Relaxed structures: CsLiMgS2

One point defect at a time was put into CsLiMgS2: Li vacancy; Cs vacancy; Cs interstitial. The perfect cell has 25 atoms. Its lattice was held, and the atoms relaxed.

CsLiMgS2 (I-4m2), relaxed in r2SCAN+D4:
{"group": "I-4m2", "cell": {"a": 4.177, "c": 14.1}, "sites": [["Cs", "2a", 0, 0, 0], ["Li", "2c", 0, 0.5, 0.25], ["Mg", "2d", 0, 0.5, 0.75], ["S", "4e", 0, 0, 0.3416]]}

A neutral Li vacancy in CsLiMgS2 (I-4m2), 25-atom cell, spin-polarized, relaxed in r2SCAN:
{"group": "I-4", "cell": {"a": 9.375, "c": 14.167}, "sites": [["Cs", "2d", 0, 0.5, 0.75], ["Cs", "8g", 0.0969, 0.8014, 0.2521], ["Li", "8g", 0.0965, 0.3006, 0.9998], ["Mg", "2a", 0, 0, 0], ["Mg", "8g", 0.0978, 0.2938, 0.4996], ["S", "4f", 0, 0.5, 0.0902], ["S", "8g", 0.1021, 0.7999, 0.9094], ["S", "8g", 0.1036, 0.7928, 0.594]]}

A neutral Li vacancy in CsLiMgS2 (I-4m2), 25-atom cell, spin-polarized, relaxed in PBEsol:
{"group": "I-4", "cell": {"a": 9.305, "c": 13.896}, "sites": [["Cs", "2d", 0, 0.5, 0.75], ["Cs", "8g", 0.0974, 0.8011, 0.251], ["Li", "8g", 0.0936, 0.3015, 0.9968], ["Mg", "2a", 0, 0, 0], ["Mg", "8g", 0.0961, 0.2877, 0.4996], ["S", "4f", 0, 0.5, 0.0905], ["S", "8g", 0.1046, 0.7903, 0.6002], ["S", "8g", 0.1066, 0.8006, 0.9081]]}

A neutral Li vacancy in CsLiMgS2 (I-4m2), 25-atom cell, spin-polarized, relaxed in r2SCAN+D4:
{"group": "I-4", "cell": {"a": 9.341, "c": 14.1}, "sites": [["Cs", "2b", 0, 0, 0.5], ["Cs", "8g", 0.0969, 0.3014, 0.0019], ["Li", "8g", 0.0965, 0.8006, 0.7497], ["Mg", "2d", 0, 0.5, 0.75], ["Mg", "8g", 0.0977, 0.7937, 0.2497], ["S", "4e", 0, 0, 0.1593], ["S", "8g", 0.1021, 0.2998, 0.6588], ["S", "8g", 0.1036, 0.2929, 0.3447]]}

A neutral Cs vacancy in CsLiMgS2 (I-4m2), 25-atom cell, spin-polarized, relaxed in r2SCAN:
24
Lattice="8.385 -4.1925 0 4.1925 8.385 0 -6.2887 -2.0962 7.0837" pbc="T T T"
Cs 8.348 -0.205 0
Cs 3.994 0.037 0
Cs 8.584 4.156 0
Cs 4.229 4.398 0
S 6.289 2.096 2.236
S 2.118 -2.091 2.258
S 6.267 -2.101 2.258
S 2.143 2.114 2.313
S 2.05 6.271 2.313
Mg 4.192 -2.096 3.544
Mg 0.008 -2.035 3.494
Li 6.289 -0.012 3.532
Mg -0.008 2.035 3.494
Li 2.096 4.192 3.539
Li 6.288 4.204 3.532
Li -2.11 0 3.552
Li 2.11 0 3.552
Mg 4.252 2.089 3.589
Mg 8.325 2.103 3.589
S 4.186 -4.173 4.828
S 0 0 4.848
S 4.199 -0.019 4.828
S 0.021 4.144 4.769
S 4.172 4.24 4.769

A neutral Cs vacancy in CsLiMgS2 (I-4m2), 25-atom cell, spin-polarized, relaxed in PBEsol:
24
Lattice="8.3226 -4.1613 0 4.1613 8.3226 0 -6.2419 -2.0806 6.948" pbc="T T T"
Cs 3.967 0.034 0.002
Cs 8.517 4.128 0.002
S 2.1 -2.096 2.18
S 6.222 -2.065 2.18
S 2.131 2.101 2.211
S 6.242 2.081 2.177
S 2.03 6.222 2.211
Mg -0.007 -2.039 3.423
Mg 0.007 2.039 3.423
Mg 4.161 -2.081 3.475
Li -2.086 0.002 3.456
Li 2.086 -0.002 3.456
Li 6.239 -0.004 3.491
Mg 4.203 2.088 3.526
Mg 8.281 2.073 3.526
Li 2.081 4.161 3.475
Li 6.245 4.166 3.491
S 0.018 4.11 4.738
S 4.143 4.212 4.738
S 4.176 -4.143 4.768
S 0 0 4.771
S 4.147 -0.018 4.768
Cs 2.048 -2.279 6.945
Cs -2.048 2.279 6.945

A neutral Cs vacancy in CsLiMgS2 (I-4m2), 25-atom cell, spin-polarized, relaxed in r2SCAN+D4:
24
Lattice="8.3545 -4.1772 0 4.1772 8.3545 0 -6.2659 -2.0886 7.05" pbc="T T T"
Cs 8.32 -0.191 -0.001
Cs 3.988 0.035 0
Cs 8.544 4.142 0
Cs 4.212 4.368 -0.001
S 2.11 -2.088 2.236
S 6.245 -2.089 2.236
S 6.266 2.089 2.229
S 2.138 2.108 2.289
S 2.039 6.247 2.289
Mg 4.177 -2.089 3.525
Mg 0.006 -2.032 3.472
Li -2.1 0.001 3.526
Li 2.1 -0.001 3.526
Li 6.265 -0.012 3.524
Mg -0.006 2.032 3.472
Li 2.089 4.177 3.524
Li 6.266 4.189 3.524
Mg 4.233 2.083 3.579
Mg 8.298 2.094 3.579
S 4.177 -4.156 4.815
S 0 0 4.822
S 4.178 -0.021 4.815
S 0.02 4.128 4.761
S 4.157 4.227 4.761

A neutral Cs interstitial in CsLiMgS2 (I-4m2), 25-atom cell, relaxed in r2SCAN:
26
Lattice="8.385 -4.1925 0 4.1925 8.385 0 -6.2887 -2.0962 7.0837" pbc="T T T"
Cs 6.254 -0.05 0.065
S 6.264 -2.272 2.308
S 2.069 -2.188 2.291
S 2.101 2.062 2.26
S 6.332 2.179 2.307
S 2.13 6.288 2.3
Mg 4.182 -2.144 3.519
Li 2.12 -0.043 3.549
Li 6.295 -0.046 3.534
Mg 4.206 2.05 3.475
Mg 0.001 2.054 3.477
Mg 8.405 2.06 3.532
Mg 0.007 -2.142 3.56
Li -2.078 -0.062 3.637
Li 2.084 4.152 3.561
Li 6.283 4.166 3.629
S 4.196 -4.227 4.815
S 0.063 0.012 4.781
S 4.239 -0.016 4.763
S -0.04 4.117 4.767
S 4.15 4.089 4.781
Cs -3.266 -2.196 7.075
Cs 3.211 -2.064 7.077
Cs -1.674 2.046 7.066
Cs 5.84 2.041 7.068
Cs 2.09 2.052 7.061

A neutral Cs interstitial in CsLiMgS2 (I-4m2), 25-atom cell, relaxed in PBEsol:
26
Lattice="8.3226 -4.1613 0 4.1613 8.3226 0 -6.2419 -2.0806 6.948" pbc="T T T"
Cs 6.204 -0.048 0.064
S 6.213 -2.27 2.234
S 2.051 -2.179 2.211
S 2.086 2.046 2.178
S 6.291 2.179 2.229
S 2.118 6.248 2.214
Mg 0.001 2.042 3.405
Mg 4.177 2.028 3.399
Mg 0.006 -2.125 3.493
Mg 4.147 -2.127 3.457
Li 2.107 -0.044 3.48
Li 6.248 -0.045 3.461
Mg 8.348 2.044 3.465
Li 2.066 4.122 3.487
Li -2.061 -0.065 3.576
Li 6.236 4.138 3.569
S 0.068 0.019 4.722
S 4.212 -0.012 4.713
S -0.043 4.083 4.713
S 4.113 4.05 4.717
S 4.165 -4.198 4.764
Cs -3.227 -2.185 6.942
Cs 3.167 -2.052 6.941
Cs -1.679 2.034 6.929
Cs 2.077 2.04 6.924
Cs 5.812 2.032 6.931

A neutral Cs interstitial in CsLiMgS2 (I-4m2), 25-atom cell, relaxed in r2SCAN+D4:
26
Lattice="8.3545 -4.1772 0 4.1772 8.3545 0 -6.2659 -2.0886 7.05" pbc="T T T"
Cs 6.231 -0.049 0.063
S 2.094 2.054 2.244
S 6.24 -2.264 2.295
S 2.062 -2.183 2.275
S 6.311 2.173 2.292
S 2.123 6.267 2.28
Mg 0.006 -2.134 3.541
Mg 4.165 -2.136 3.505
Li 2.113 -0.045 3.532
Li 6.272 -0.045 3.517
Mg 0.001 2.048 3.461
Mg 4.191 2.04 3.456
Mg 8.378 2.052 3.514
Li 2.076 4.136 3.54
Li -2.069 -0.062 3.619
Li 6.261 4.151 3.615
S 4.224 -0.014 4.748
S 4.182 -4.214 4.799
S 0.064 0.013 4.762
S -0.039 4.101 4.751
S 4.133 4.073 4.76
Cs -3.25 -2.189 7.044
Cs 3.193 -2.06 7.042
Cs -1.675 2.037 7.033
Cs 2.08 2.048 7.027
Cs 5.822 2.039 7.035
